Relaxed crystal structures

ErCoSi2 (Cmcm), relaxed in r2SCAN+rVV10:
{"group": "Cmcm", "cell": {"a": 3.95, "b": 16.148, "c": 3.913}, "sites": [["Er", "4c", 0, 0.1089, 0.25], ["Co", "4c", 0, 0.322, 0.25], ["Si", "4c", 0, 0.4576, 0.25], ["Si", "4c", 0, 0.7501, 0.25]]}

ErNiSi2 (Cmcm), relaxed in r2SCAN+rVV10:
{"group": "Cmcm", "cell": {"a": 3.911, "b": 16.373, "c": 3.905}, "sites": [["Er", "4c", 0, 0.1062, 0.25], ["Ni", "4c", 0, 0.3238, 0.25], ["Si", "4c", 0, 0.46, 0.25], ["Si", "4c", 0, 0.7496, 0.25]]}

CaNiSi2 (Cmcm), relaxed in r2SCAN+rVV10:
{"group": "Cmcm", "cell": {"a": 4.067, "b": 16.731, "c": 3.889}, "sites": [["Ca", "4c", 0, 0.1078, 0.25], ["Ni", "4c", 0, 0.3225, 0.25], ["Si", "4c", 0, 0.459, 0.25], ["Si", "4c", 0, 0.7507, 0.25]]}

ErCoSi2 (I41/amd), relaxed in r2SCAN+rVV10:
{"group": "I4_1/amd", "origin": 1, "cell": {"a": 3.929, "c": 32.318}, "sites": [["Er", "8e", 0, 0, 0.3204], ["Co", "8e", 0, 0, 0.2139], ["Si", "8e", 0, 0, 0.1463], ["Si", "4a", 0, 0, 0], ["Si", "4b", 0, 0, 0.5]]}

ScCoSi2 (Cmcm), relaxed in r2SCAN+rVV10:
{"group": "Cmcm", "cell": {"a": 3.807, "b": 16.215, "c": 3.798}, "sites": [["Sc", "4c", 0, 0.1101, 0.25], ["Co", "4c", 0, 0.3252, 0.25], ["Si", "4c", 0, 0.458, 0.25], ["Si", "4c", 0, 0.7499, 0.25]]}

MgMoSi2 (P4/mmm), relaxed in r2SCAN+rVV10:
{"group": "P4/mmm", "cell": {"a": 3.208, "c": 18.009}, "sites": [["Mo", "1a", 0, 0, 0], ["Si", "2h", 0.5, 0.5, 0.0721], ["Si", "2g", 0, 0, 0.1449], ["Mo", "2h", 0.5, 0.5, 0.2162], ["Si", "2g", 0, 0, 0.2863], ["Mg", "2h", 0.5, 0.5, 0.3804], ["Mg", "1b", 0, 0, 0.5]]}

MoInSi2 (P4/mmm), relaxed in r2SCAN+rVV10:
{"group": "P4/mmm", "cell": {"a": 3.217, "c": 19.04}, "sites": [["Mo", "1a", 0, 0, 0], ["Si", "2h", 0.5, 0.5, 0.068], ["Si", "2g", 0, 0, 0.1366], ["Mo", "2h", 0.5, 0.5, 0.2044], ["Si", "2g", 0, 0, 0.269], ["In", "2h", 0.5, 0.5, 0.3686], ["In", "1b", 0, 0, 0.5]]}

NiGeSi2 (P-3m1), relaxed in r2SCAN+rVV10:
{"group": "P-3m1", "cell": {"a": 3.836, "c": 48.17}, "sites": [["Ni", "2d", "1/3", "2/3", 0.968], ["Ni", "2c", 0, 0, 0.096], ["Ni", "2d", "1/3", "2/3", 0.1601], ["Ni", "2d", "1/3", "2/3", 0.7764], ["Ni", "2c", 0, 0, 0.2858], ["Si", "2d", "1/3", "2/3", 0.0162], ["Si", "2c", 0, 0, 0.0478], ["Si", "2d", "1/3", "2/3", 0.9198], ["Si", "2d", "1/3", "2/3", 0.1118], ["Si", "2c", 0, 0, 0.1442], ["Si", "2d", "1/3", "2/3", 0.8242], ["Si", "2d", "1/3", "2/3", 0.2086], ["Si", "2c", 0, 0, 0.2395], ["Si", "2d", "1/3", "2/3", 0.7261], ["Si", "2d", "1/3", "2/3", 0.303], ["Ge", "2d", "1/3", "2/3", 0.3525], ["Ge", "2c", 0, 0, 0.3712], ["Ge", "2c", 0, 0, 0.4216], ["Ge", "2d", "1/3", "2/3", 0.5598], ["Ge", "2d", "1/3", "2/3", 0.5093]]}

NiGaSi2 (P3m1), relaxed in r2SCAN+rVV10:
{"group": "P3m1", "cell": {"a": 3.875, "c": 56.756}, "sites": [["Ni", "1a", 0, 0, 0], ["Ni", "1b", "1/3", "2/3", 0.0574], ["Ni", "1c", "2/3", "1/3", 0.1134], ["Ni", "1a", 0, 0, 0.1691], ["Ni", "1b", "1/3", "2/3", 0.2249], ["Ni", "1c", "2/3", "1/3", 0.2805], ["Ni", "1a", 0, 0, 0.3361], ["Ni", "1b", "1/3", "2/3", 0.392], ["Ni", "1c", "2/3", "1/3", 0.4477], ["Ni", "1a", 0, 0, 0.5036], ["Ni", "1b", "1/3", "2/3", 0.5596], ["Ni", "1c", "2/3", "1/3", 0.6133], ["Ga", "1c", "2/3", "1/3", 0.9909], ["Ga", "1a", 0, 0, 0.0433], ["Ga", "1b", "1/3", "2/3", 0.0992], ["Ga", "1c", "2/3", "1/3", 0.1552], ["Ga", "1a", 0, 0, 0.2109], ["Ga", "1b", "1/3", "2/3", 0.2667], ["Ga", "1c", "2/3", "1/3", 0.3224], ["Ga", "1a", 0, 0, 0.378], ["Ga", "1b", "1/3", "2/3", 0.4338], ["Ga", "1c", "2/3", "1/3", 0.4895], ["Ga", "1a", 0, 0, 0.5453], ["Ga", "1b", "1/3", "2/3", 0.6021], ["Si", "1b", "1/3", "2/3", 0.0163], ["Si", "1c", "2/3", "1/3", 0.0716], ["Si", "1a", 0, 0, 0.1272], ["Si", "1b", "1/3", "2/3", 0.1831], ["Si", "1c", "2/3", "1/3", 0.2386], ["Si", "1a", 0, 0, 0.2943], ["Si", "1b", "1/3", "2/3", 0.3502], ["Si", "1c", "2/3", "1/3", 0.4059], ["Si", "1a", 0, 0, 0.4617], ["Si", "1b", "1/3", "2/3", 0.5175], ["Si", "1c", "2/3", "1/3", 0.5721], ["Si", "1a", 0, 0, 0.6258], ["Si", "1a", 0, 0, 0.6673], ["Si", "1c", "2/3", "1/3", 0.6809], ["Si", "1c", "2/3", "1/3", 0.7225], ["Si", "1b", "1/3", "2/3", 0.7361], ["Si", "1b", "1/3", "2/3", 0.7776], ["Si", "1a", 0, 0, 0.7912], ["Si", "1a", 0, 0, 0.8326], ["Si", "1c", "2/3", "1/3", 0.8463], ["Si", "1c", "2/3", "1/3", 0.8877], ["Si", "1b", "1/3", "2/3", 0.9013], ["Si", "1b", "1/3", "2/3", 0.9426], ["Si", "1a", 0, 0, 0.9582]]}

NiAlSi2 (P3m1), relaxed in r2SCAN:
{"group": "P3m1", "cell": {"a": 3.873, "c": 56.786}, "sites": [["Ni", "1a", 0, 0, 0], ["Ni", "1b", "1/3", "2/3", 0.0571], ["Ni", "1c", "2/3", "1/3", 0.1131], ["Ni", "1a", 0, 0, 0.1687], ["Ni", "1b", "1/3", "2/3", 0.2245], ["Ni", "1c", "2/3", "1/3", 0.2802], ["Ni", "1a", 0, 0, 0.3357], ["Ni", "1b", "1/3", "2/3", 0.3915], ["Ni", "1c", "2/3", "1/3", 0.4472], ["Ni", "1a", 0, 0, 0.503], ["Ni", "1b", "1/3", "2/3", 0.5589], ["Ni", "1c", "2/3", "1/3", 0.6134], ["Al", "1c", "2/3", "1/3", 0.9911], ["Al", "1a", 0, 0, 0.0431], ["Al", "1b", "1/3", "2/3", 0.0989], ["Al", "1c", "2/3", "1/3", 0.1548], ["Al", "1a", 0, 0, 0.2105], ["Al", "1b", "1/3", "2/3", 0.2663], ["Al", "1c", "2/3", "1/3", 0.322], ["Al", "1a", 0, 0, 0.3775], ["Al", "1b", "1/3", "2/3", 0.4333], ["Al", "1c", "2/3", "1/3", 0.489], ["Al", "1a", 0, 0, 0.5446], ["Al", "1b", "1/3", "2/3", 0.6009], ["Si", "1b", "1/3", "2/3", 0.0162], ["Si", "1c", "2/3", "1/3", 0.0712], ["Si", "1a", 0, 0, 0.1269], ["Si", "1b", "1/3", "2/3", 0.1827], ["Si", "1c", "2/3", "1/3", 0.2383], ["Si", "1a", 0, 0, 0.294], ["Si", "1b", "1/3", "2/3", 0.3498], ["Si", "1c", "2/3", "1/3", 0.4055], ["Si", "1a", 0, 0, 0.4612], ["Si", "1b", "1/3", "2/3", 0.5169], ["Si", "1c", "2/3", "1/3", 0.5719], ["Si", "1a", 0, 0, 0.625], ["Si", "1a", 0, 0, 0.6667], ["Si", "1c", "2/3", "1/3", 0.6805], ["Si", "1c", "2/3", "1/3", 0.7221], ["Si", "1b", "1/3", "2/3", 0.7357], ["Si", "1b", "1/3", "2/3", 0.7773], ["Si", "1a", 0, 0, 0.7909], ["Si", "1a", 0, 0, 0.8325], ["Si", "1c", "2/3", "1/3", 0.8461], ["Si", "1c", "2/3", "1/3", 0.8877], ["Si", "1b", "1/3", "2/3", 0.9013], ["Si", "1b", "1/3", "2/3", 0.9427], ["Si", "1a", 0, 0, 0.9587]]}

NiAlSi2 (P3m1), relaxed in r2SCAN+rVV10:
{"group": "P3m1", "cell": {"a": 3.866, "c": 56.691}, "sites": [["Ni", "1a", 0, 0, 0], ["Ni", "1b", "1/3", "2/3", 0.0571], ["Ni", "1c", "2/3", "1/3", 0.1131], ["Ni", "1a", 0, 0, 0.1687], ["Ni", "1b", "1/3", "2/3", 0.2245], ["Ni", "1c", "2/3", "1/3", 0.2802], ["Ni", "1a", 0, 0, 0.3357], ["Ni", "1b", "1/3", "2/3", 0.3915], ["Ni", "1c", "2/3", "1/3", 0.4472], ["Ni", "1a", 0, 0, 0.503], ["Ni", "1b", "1/3", "2/3", 0.5589], ["Ni", "1c", "2/3", "1/3", 0.6134], ["Al", "1c", "2/3", "1/3", 0.9909], ["Al", "1a", 0, 0, 0.0431], ["Al", "1b", "1/3", "2/3", 0.0989], ["Al", "1c", "2/3", "1/3", 0.1548], ["Al", "1a", 0, 0, 0.2105], ["Al", "1b", "1/3", "2/3", 0.2662], ["Al", "1c", "2/3", "1/3", 0.3219], ["Al", "1a", 0, 0, 0.3775], ["Al", "1b", "1/3", "2/3", 0.4333], ["Al", "1c", "2/3", "1/3", 0.489], ["Al", "1a", 0, 0, 0.5446], ["Al", "1b", "1/3", "2/3", 0.6009], ["Si", "1b", "1/3", "2/3", 0.0162], ["Si", "1c", "2/3", "1/3", 0.0712], ["Si", "1a", 0, 0, 0.1269], ["Si", "1b", "1/3", "2/3", 0.1827], ["Si", "1c", "2/3", "1/3", 0.2383], ["Si", "1a", 0, 0, 0.294], ["Si", "1b", "1/3", "2/3", 0.3498], ["Si", "1c", "2/3", "1/3", 0.4055], ["Si", "1a", 0, 0, 0.4612], ["Si", "1b", "1/3", "2/3", 0.5169], ["Si", "1c", "2/3", "1/3", 0.5719], ["Si", "1a", 0, 0, 0.6251], ["Si", "1a", 0, 0, 0.6667], ["Si", "1c", "2/3", "1/3", 0.6804], ["Si", "1c", "2/3", "1/3", 0.722], ["Si", "1b", "1/3", "2/3", 0.7357], ["Si", "1b", "1/3", "2/3", 0.7772], ["Si", "1a", 0, 0, 0.7909], ["Si", "1a", 0, 0, 0.8325], ["Si", "1c", "2/3", "1/3", 0.8461], ["Si", "1c", "2/3", "1/3", 0.8877], ["Si", "1b", "1/3", "2/3", 0.9013], ["Si", "1b", "1/3", "2/3", 0.9427], ["Si", "1a", 0, 0, 0.9588]]}

NiAlSi2 (P3m1), relaxed in r2SCAN+rVV10:
{"group": "P3m1", "cell": {"a": 3.865, "c": 85.028}, "sites": [["Ni", "1a", 0, 0, 0], ["Ni", "1b", "1/3", "2/3", 0.0381], ["Ni", "1c", "2/3", "1/3", 0.0754], ["Ni", "1a", 0, 0, 0.1125], ["Ni", "1b", "1/3", "2/3", 0.1497], ["Ni", "1c", "2/3", "1/3", 0.1868], ["Ni", "1a", 0, 0, 0.2239], ["Ni", "1b", "1/3", "2/3", 0.261], ["Ni", "1c", "2/3", "1/3", 0.2982], ["Ni", "1a", 0, 0, 0.3353], ["Ni", "1b", "1/3", "2/3", 0.3725], ["Ni", "1c", "2/3", "1/3", 0.4096], ["Ni", "1a", 0, 0, 0.4467], ["Ni", "1b", "1/3", "2/3", 0.4839], ["Ni", "1c", "2/3", "1/3", 0.521], ["Ni", "1a", 0, 0, 0.5582], ["Ni", "1b", "1/3", "2/3", 0.5954], ["Ni", "1c", "2/3", "1/3", 0.6318], ["Al", "1c", "2/3", "1/3", 0.994], ["Al", "1a", 0, 0, 0.0287], ["Al", "1b", "1/3", "2/3", 0.066], ["Al", "1c", "2/3", "1/3", 0.1032], ["Al", "1a", 0, 0, 0.1403], ["Al", "1b", "1/3", "2/3", 0.1775], ["Al", "1c", "2/3", "1/3", 0.2146], ["Al", "1a", 0, 0, 0.2517], ["Al", "1b", "1/3", "2/3", 0.2889], ["Al", "1c", "2/3", "1/3", 0.326], ["Al", "1a", 0, 0, 0.3631], ["Al", "1b", "1/3", "2/3", 0.4003], ["Al", "1c", "2/3", "1/3", 0.4374], ["Al", "1a", 0, 0, 0.4745], ["Al", "1b", "1/3", "2/3", 0.5117], ["Al", "1c", "2/3", "1/3", 0.5488], ["Al", "1a", 0, 0, 0.5859], ["Al", "1b", "1/3", "2/3", 0.6234], ["Si", "1b", "1/3", "2/3", 0.0108], ["Si", "1c", "2/3", "1/3", 0.0475], ["Si", "1a", 0, 0, 0.0846], ["Si", "1b", "1/3", "2/3", 0.1218], ["Si", "1c", "2/3", "1/3", 0.1589], ["Si", "1a", 0, 0, 0.196], ["Si", "1b", "1/3", "2/3", 0.2332], ["Si", "1c", "2/3", "1/3", 0.2703], ["Si", "1a", 0, 0, 0.3074], ["Si", "1b", "1/3", "2/3", 0.3446], ["Si", "1c", "2/3", "1/3", 0.3817], ["Si", "1a", 0, 0, 0.4189], ["Si", "1b", "1/3", "2/3", 0.456], ["Si", "1c", "2/3", "1/3", 0.4932], ["Si", "1a", 0, 0, 0.5303], ["Si", "1b", "1/3", "2/3", 0.5674], ["Si", "1c", "2/3", "1/3", 0.6041], ["Si", "1a", 0, 0, 0.6396], ["Si", "1a", 0, 0, 0.6673], ["Si", "1c", "2/3", "1/3", 0.6765], ["Si", "1c", "2/3", "1/3", 0.7042], ["Si", "1b", "1/3", "2/3", 0.7134], ["Si", "1b", "1/3", "2/3", 0.7411], ["Si", "1a", 0, 0, 0.7502], ["Si", "1a", 0, 0, 0.7779], ["Si", "1c", "2/3", "1/3", 0.787], ["Si", "1c", "2/3", "1/3", 0.8147], ["Si", "1b", "1/3", "2/3", 0.8238], ["Si", "1b", "1/3", "2/3", 0.8515], ["Si", "1a", 0, 0, 0.8606], ["Si", "1a", 0, 0, 0.8883], ["Si", "1c", "2/3", "1/3", 0.8974], ["Si", "1c", "2/3", "1/3", 0.9251], ["Si", "1b", "1/3", "2/3", 0.9342], ["Si", "1b", "1/3", "2/3", 0.9618], ["Si", "1a", 0, 0, 0.9725]]}

NiAlSi2 (R-3m), relaxed in r2SCAN+rVV10:
{"group": "R-3m", "cell": {"a": 3.859, "c": 168.846}, "sites": [["Ni", "6c", 0, 0, 0.6756], ["Ni", "6c", 0, 0, 0.0279], ["Ni", "6c", 0, 0, 0.38], ["Ni", "6c", 0, 0, 0.7321], ["Ni", "6c", 0, 0, 0.0842], ["Ni", "6c", 0, 0, 0.4368], ["Al", "6c", 0, 0, 0.014], ["Al", "6c", 0, 0, 0.366], ["Al", "6c", 0, 0, 0.718], ["Al", "6c", 0, 0, 0.0702], ["Al", "6c", 0, 0, 0.4223], ["Al", "6c", 0, 0, 0.7731], ["Si", "6c", 0, 0, 0.338], ["Si", "6c", 0, 0, 0.6898], ["Si", "6c", 0, 0, 0.0419], ["Si", "6c", 0, 0, 0.3941], ["Si", "6c", 0, 0, 0.7461], ["Si", "6c", 0, 0, 0.098], ["Si", "6c", 0, 0, 0.4506], ["Si", "6c", 0, 0, 0.1227], ["Si", "6c", 0, 0, 0.1365], ["Si", "6c", 0, 0, 0.8078], ["Si", "6c", 0, 0, 0.8218], ["Si", "6c", 0, 0, 0.493]]}
